Relaxed crystal structures

CuWO3F2 (P21/m), relaxed in r2SCAN:
{"group": "P2_1/m", "cell": {"a": 3.69, "b": 9.608, "c": 5.219, "beta": 106.03}, "sites": [["Cu", "2a", 0, 0, 0], ["W", "2e", 0.2134, 0.25, 0.5305], ["O", "2e", 0.744, 0.25, 0.6144], ["O", "4f", 0.1242, 0.1094, 0.3081], ["F", "4f", 0.3413, 0.1105, 0.8558]]}

Ca2CuO2F2 (I4/mmm), relaxed in r2SCAN:
{"group": "I4/mmm", "cell": {"a": 3.839, "c": 11.778}, "sites": [["Ca", "4e", 0, 0, 0.365], ["Cu", "2a", 0, 0, 0], ["O", "4c", 0, 0.5, 0], ["F", "4d", 0, 0.5, 0.25]]}

La2CuO3F2 (Cccm), relaxed in r2SCAN:
{"group": "Cccm", "cell": {"a": 13.312, "b": 5.759, "c": 5.507}, "sites": [["La", "8l", 0.1068, 0.7208, 0], ["Cu", "4e", 0.25, 0.25, 0], ["O", "8g", 0.27, 0, 0.25], ["O", "4b", 0, 0.5, 0.25], ["F", "8l", 0.0802, 0.1339, 0]]}

CuFeF6 (P2/c), relaxed in r2SCAN:
{"group": "P2/c", "cell": {"a": 5.27, "b": 5.028, "c": 7.267, "beta": 93.55}, "sites": [["Cu", "2a", 0, 0, 0], ["Fe", "2b", 0.5, 0.5, 0], ["F", "4g", 0.6995, 0.8012, 0.9454], ["F", "4g", 0.8015, 0.3006, 0.054], ["F", "2e", 0, 0.8906, 0.25], ["F", "2f", 0.5, 0.6139, 0.25]]}

CuFeF6 (P21/c), relaxed in r2SCAN:
{"group": "P2_1/c", "cell": {"a": 7.269, "b": 4.998, "c": 5.249, "beta": 94.1}, "sites": [["Cu", "2a", 0, 0, 0], ["Fe", "2b", 0.5, 0, 0], ["F", "4e", 0.9436, 0.801, 0.6983], ["F", "4e", 0.4441, 0.1827, 0.6836], ["F", "4e", 0.2496, 0.8913, 0.0043]]}

CuCoF6 (P21/c), relaxed in r2SCAN:
{"group": "P2_1/c", "cell": {"a": 7.194, "b": 4.937, "c": 5.201, "beta": 94.92}, "sites": [["Cu", "2a", 0, 0, 0], ["Co", "2b", 0.5, 0, 0], ["F", "4e", 0.9373, 0.8064, 0.6921], ["F", "4e", 0.4407, 0.1777, 0.6935], ["F", "4e", 0.2484, 0.8789, 0.0027]]}

RbCuF4 (I4/mcm), relaxed in r2SCAN:
{"group": "I4/mcm", "cell": {"a": 5.243, "c": 12.56}, "sites": [["Rb", "4b", 0, 0.5, 0.25], ["Cu", "4c", 0, 0, 0], ["F", "8h", 0.1931, 0.6931, 0], ["F", "8f", 0, 0, 0.1468]]}

CsCuF4 (I4/mcm), relaxed in r2SCAN:
{"group": "I4/mcm", "cell": {"a": 5.411, "c": 12.854}, "sites": [["Cs", "4b", 0, 0.5, 0.25], ["Cu", "4c", 0, 0, 0], ["F", "8h", 0.2243, 0.7243, 0], ["F", "8f", 0, 0, 0.1425]]}
